Relaxed structures from a DFT study of these cases:
- the reaction Pd(CO)* + CO(g) → Pd(CO)2* at a top Pd atom (originally bonded to 4 Cl) on α-PdCl2(110)
- the reaction Pd(CO)2* + 2 Cl* → Pd vacancy + PdCl2(CO)2(g) at a top Pd atom (originally bonded to 4 Cl) on α-PdCl2(110)
- the reaction Pd* + 2 Cl* → Pd vacancy + PdCl2(g) at a top Pd atom (originally bonded to 4 Cl) on α-PdCl2(110)
- the reaction Pd* + 2 Cl* + 2 CO(g) → Pd vacancy + PdCl2(CO)2(g) at a top Pd atom (originally bonded to 4 Cl) on α-PdCl2(110)
- the vacancy left by removing a top Pd atom (originally bonded to 4 Cl) and 2 Cl on α-PdCl2(110)
- the etch reaction PdCl2(s) + 2 CO(g) → PdCl2(CO)2(g) of bulk PdCl2 (Pnnm)
- a top Pd atom (originally bonded to 4 Cl) carrying 1 CO on α-PdCl2(110)
- a top Pd atom (originally bonded to 4 Cl) carrying 2 CO on α-PdCl2(110)

They can include metastable forms and reference structures, such as a clean host or a free molecule. Learned potentials proposed many of the starting structures, and made any amorphous part.

A slab (2 C, 48 Cl, 2 O and 24 Pd atoms), relaxed in r2SCAN+rVV10 with the first 20 atoms held:
76
Lattice="13.2985 0 0 6.4494 11.6299 0 0 0 30" pbc="T T F"
Cl 9.604 1.729 6
Cl 7.892 4.637 6
Cl 6.179 7.544 6
Cl 17.766 10.452 6
Cl 6.134 1.641 6.928
Cl 4.422 4.548 6.93
Cl 16.008 7.456 6.928
Cl 14.296 10.364 6.93
Pd 11.44 0.853 7.105
Pd 3.921 2.296 7.088
Pd 9.727 3.76 7.105
Pd 15.507 5.203 7.088
Pd 8.015 6.668 7.105
Pd 13.795 8.111 7.088
Pd 6.303 9.575 7.104
Pd 12.083 11.018 7.088
Cl 3.413 0.039 7.16
Cl 1.701 2.946 7.162
Cl 13.287 5.854 7.16
Cl 11.575 8.761 7.162
Cl 0.017 0 8.15
Cl 11.593 2.9 8.166
Cl 9.891 5.814 8.15
Cl 8.163 8.713 8.17
Cl 8.516 1.087 9.516
Cl 6.847 4.023 9.468
Cl 5.085 6.897 9.544
Cl 16.724 9.833 9.467
Cl 5.104 1.035 10.43
Cl 13.266 9.757 10.43
Cl 3.401 3.942 10.453
Cl 14.982 6.858 10.455
Pd 10.397 0.237 10.564
Pd 2.89 1.69 10.587
Pd 8.685 3.143 10.565
Pd 14.486 4.602 10.604
Pd 6.969 6.048 10.585
Pd 12.766 7.503 10.588
Pd 5.255 8.957 10.584
Pd 11.05 10.41 10.565
Cl 13.977 2.351 10.748
Cl 10.545 8.156 10.703
Cl 8.834 11.062 10.703
Cl 12.271 5.248 10.751
Cl 8.862 5.197 11.619
Cl 18.728 11.025 11.618
Cl 10.521 2.267 11.672
Cl 7.078 8.072 11.703
Cl 5.845 3.41 12.896
Cl 15.703 9.252 12.895
Cl 7.46 0.464 13.009
Cl 3.979 6.246 13.045
Cl 4.04 0.401 13.962
Cl 2.495 3.255 14.038
Cl 13.942 6.397 14.045
Cl 12.196 9.131 13.96
Pd 9.979 9.778 14.038
Pd 15.788 11.245 14.048
Pd 1.836 1.083 14.054
Pd 7.627 2.518 14.05
Pd 5.876 5.406 14.061
Pd 11.722 6.873 14.058
Pd 17.462 8.312 14.062
Cl 9.478 7.521 14.198
Cl 7.763 10.436 14.199
Cl 12.919 1.733 14.267
Cl 11.215 4.622 14.276
Cl 7.74 4.555 15.143
Cl 17.625 10.355 15.141
Cl 9.381 1.595 15.261
Cl 5.893 7.373 15.282
Pd 13.046 3.751 15.473
C 14.428 2.97 16.539
C 13.027 5.332 16.548
O 1.87 2.549 17.28
O 13.011 6.18 17.292

A slab (2 C, 48 Cl, 2 O and 24 Pd atoms), relaxed in r2SCAN+rVV10 with the first 20 atoms held:
76
Lattice="13.2985 0 0 6.4494 11.6299 0 0 0 30" pbc="T T F"
Cl 9.604 1.729 6
Cl 7.892 4.637 6
Cl 6.179 7.544 6
Cl 17.766 10.452 6
Cl 6.134 1.641 6.928
Cl 4.422 4.548 6.93
Cl 16.008 7.456 6.928
Cl 14.296 10.364 6.93
Pd 11.44 0.853 7.105
Pd 3.921 2.296 7.088
Pd 9.727 3.76 7.105
Pd 15.507 5.203 7.088
Pd 8.015 6.668 7.105
Pd 13.795 8.111 7.088
Pd 6.303 9.575 7.104
Pd 12.083 11.018 7.088
Cl 3.413 0.039 7.16
Cl 1.701 2.946 7.162
Cl 13.287 5.854 7.16
Cl 11.575 8.761 7.162
Cl 11.596 2.904 8.158
Cl 9.889 5.813 8.153
Cl 8.163 8.713 8.173
Cl 6.462 11.625 8.158
Cl 8.547 1.103 9.513
Cl 6.853 4.024 9.487
Cl 5.1 6.898 9.541
Cl 16.716 9.832 9.497
Cl 3.406 3.943 10.38
Cl 14.989 6.862 10.442
Cl 13.271 9.763 10.449
Cl 5.113 1.038 10.473
Pd 14.491 4.6 10.543
Pd 10.411 0.241 10.584
Pd 2.895 1.694 10.578
Pd 8.704 3.153 10.574
Pd 6.976 6.052 10.596
Pd 12.771 7.508 10.573
Pd 5.258 8.955 10.596
Pd 11.055 10.416 10.604
Cl 13.978 2.351 10.658
Cl 12.277 5.252 10.714
Cl 10.553 8.159 10.738
Cl 8.841 11.069 10.762
Cl 8.863 5.205 11.642
Cl 10.551 2.286 11.664
Cl 7.09 8.079 11.712
Cl 18.716 11 11.659
Cl 5.837 3.413 12.927
Cl 7.507 0.493 12.981
Cl 4 6.256 13.043
Cl 15.674 9.229 12.952
Cl 2.423 3.29 13.807
Cl 13.896 6.381 13.89
Pd 7.649 2.535 14.047
Cl 12.207 9.243 14.043
Cl 4.051 0.481 14.063
Pd 1.807 1.119 14.061
Pd 5.883 5.41 14.083
Pd 11.675 7.002 14.058
Pd 17.462 8.31 14.093
Pd 15.8 11.25 14.062
Cl 12.896 1.634 14.156
Cl 11.188 4.744 14.184
Pd 9.976 9.873 14.154
Cl 9.471 7.614 14.32
Cl 7.767 10.486 14.344
Cl 9.434 1.629 15.221
Cl 7.736 4.555 15.175
Pd 13.282 4.556 15.241
Cl 17.585 10.328 15.21
Cl 5.908 7.381 15.298
C 14.996 4.606 16.088
C 12.633 3.159 16.375
O 2.641 4.74 16.694
O 12.238 2.481 17.189

A slab (2 C, 48 Cl, 2 O and 24 Pd atoms), relaxed in r2SCAN+rVV10 with the first 20 atoms held:
76
Lattice="13.2985 0 0 6.4494 11.6299 0 0 0 30" pbc="T T F"
Cl 9.604 1.729 6
Cl 7.892 4.637 6
Cl 6.179 7.544 6
Cl 17.766 10.452 6
Cl 6.134 1.641 6.928
Cl 4.422 4.548 6.93
Cl 16.008 7.456 6.928
Cl 14.296 10.364 6.93
Pd 11.44 0.853 7.105
Pd 3.921 2.296 7.088
Pd 9.727 3.76 7.105
Pd 15.507 5.203 7.088
Pd 8.015 6.668 7.105
Pd 13.795 8.111 7.088
Pd 6.303 9.575 7.104
Pd 12.083 11.018 7.088
Cl 3.413 0.039 7.16
Cl 1.701 2.946 7.162
Cl 13.287 5.854 7.16
Cl 11.575 8.761 7.162
Cl 9.896 5.815 8.148
Cl 6.468 11.625 8.15
Cl 11.591 2.904 8.163
Cl 8.16 8.713 8.178
Cl 8.501 1.082 9.518
Cl 6.844 4.036 9.452
Cl 5.075 6.883 9.548
Cl 16.706 9.823 9.469
Cl 3.398 3.938 10.265
Cl 13.256 9.75 10.413
Cl 13.977 2.345 10.533
Pd 8.677 3.149 10.549
Pd 10.384 0.232 10.56
Cl 5.116 1.039 10.571
Pd 2.898 1.696 10.562
Pd 14.496 4.599 10.584
Pd 6.97 6.052 10.581
Cl 14.991 6.858 10.586
Pd 5.241 8.943 10.579
Pd 12.772 7.5 10.665
Cl 10.55 8.158 10.729
Pd 11.055 10.414 10.656
Cl 12.301 5.249 10.924
Cl 8.849 11.087 10.916
Cl 8.876 5.207 11.596
Cl 18.718 11.005 11.602
Cl 10.506 2.273 11.65
Cl 7.07 8.076 11.71
Cl 5.895 3.439 12.897
Cl 15.703 9.247 12.936
Cl 7.468 0.468 13.051
Cl 4.008 6.239 13.076
Cl 2.479 3.258 13.575
Cl 12.871 1.683 13.817
Cl 12.221 9.16 14.021
Pd 1.826 1.132 14.113
Pd 7.676 2.541 14.052
Pd 5.932 5.43 14.064
Pd 17.474 8.31 14.092
Pd 15.802 11.247 14.078
Cl 4.05 0.469 14.318
Pd 11.823 6.889 14.313
Cl 9.556 7.551 14.254
Pd 10.021 9.821 14.256
Cl 14.036 6.452 14.423
Cl 11.371 4.642 14.622
Cl 7.806 10.499 14.566
Cl 7.83 4.598 15.1
Cl 17.637 10.355 15.167
Cl 9.422 1.61 15.265
Cl 5.928 7.392 15.295
Pd 13.281 3.391 15.384
C 1.383 2.202 16.093
C 13.554 4.684 16.737
O 2.026 1.859 16.975
O 13.686 5.382 17.614

A slab (2 C, 48 Cl, 2 O and 24 Pd atoms), relaxed in r2SCAN+rVV10 with the first 20 atoms held:
76
Lattice="13.2985 0 0 6.4494 11.6299 0 0 0 30" pbc="T T F"
Cl 9.604 1.729 6
Cl 7.892 4.637 6
Cl 6.179 7.544 6
Cl 17.766 10.452 6
Cl 6.134 1.641 6.928
Cl 4.422 4.548 6.93
Cl 16.008 7.456 6.928
Cl 14.296 10.364 6.93
Pd 11.44 0.853 7.105
Pd 3.921 2.296 7.088
Pd 9.727 3.76 7.105
Pd 15.507 5.203 7.088
Pd 8.015 6.668 7.105
Pd 13.795 8.111 7.088
Pd 6.303 9.575 7.104
Pd 12.083 11.018 7.088
Cl 3.413 0.039 7.16
Cl 1.701 2.946 7.162
Cl 13.287 5.854 7.16
Cl 11.575 8.761 7.162
Cl 11.599 2.903 8.155
Cl 9.89 5.814 8.151
Cl 8.171 8.717 8.161
Cl 6.464 11.627 8.153
Cl 8.541 1.116 9.507
Cl 6.841 4.029 9.485
Cl 5.102 6.937 9.516
Cl 16.713 9.843 9.499
Cl 5.132 1.034 10.481
Cl 3.416 3.948 10.484
Cl 14.99 6.854 10.47
Cl 13.285 9.752 10.465
Pd 10.407 0.259 10.575
Pd 2.916 1.692 10.59
Pd 8.693 3.165 10.576
Pd 14.494 4.596 10.554
Pd 6.974 6.071 10.572
Pd 12.772 7.497 10.568
Pd 5.266 8.981 10.588
Pd 11.07 10.409 10.588
Cl 13.999 2.343 10.663
Cl 12.271 5.24 10.666
Cl 10.557 8.155 10.699
Cl 8.858 11.069 10.7
Cl 8.831 5.213 11.642
Cl 10.547 2.294 11.664
Cl 7.111 8.106 11.675
Cl 18.722 11.038 11.654
Cl 5.888 3.378 12.921
Cl 7.563 0.462 12.978
Cl 4.07 6.28 12.988
Cl 15.71 9.196 12.966
Cl 13.77 5.798 13.88
Cl 13.292 2.08 14.045
Pd 11.638 6.696 14.048
Cl 12.291 8.957 14.008
Cl 4.279 0.366 14.13
Pd 7.662 2.489 14.087
Pd 5.89 5.371 14.095
Pd 17.531 8.309 14.071
Pd 10.108 9.768 14.08
Cl 7.927 10.577 14.132
Pd 15.838 11.218 14.077
Pd 2.126 1.209 14.159
Cl 9.491 7.544 14.22
Cl 10.871 4.577 14.29
Cl 2.89 3.322 14.487
Cl 17.663 10.335 15.199
Cl 9.45 1.575 15.266
Cl 7.629 4.46 15.3
Cl 5.974 7.369 15.267
Pd 13.485 4.012 15.476
C 13.59 5.474 16.679
C 13.294 2.646 16.772
O 13.671 6.341 17.397
O 13.166 1.83 17.54

A molecule (2 C, 2 Cl, 2 O and 1 Pd atoms), relaxed in r2SCAN+rVV10:
7
pbc="F F F"
Pd 0.001 -0.001 0.001
Cl 1.644 -1.486 0.593
Cl -1.642 1.484 -0.592
C -0.287 0.425 1.863
O -0.455 0.674 2.947
C 0.287 -0.425 -1.863
O 0.453 -0.671 -2.948

A molecule (2 C, 2 Cl, 2 O and 1 Pd atoms), relaxed in r2SCAN+rVV10:
7
pbc="F F F"
Pd 0.069 -0.269 0.338
Cl -1.221 -0.914 2.103
Cl 1.852 -1.54 0.973
C -1.479 0.748 -0.092
O -2.418 1.336 -0.312
C 1.237 0.195 -1.09
O 1.96 0.445 -1.921
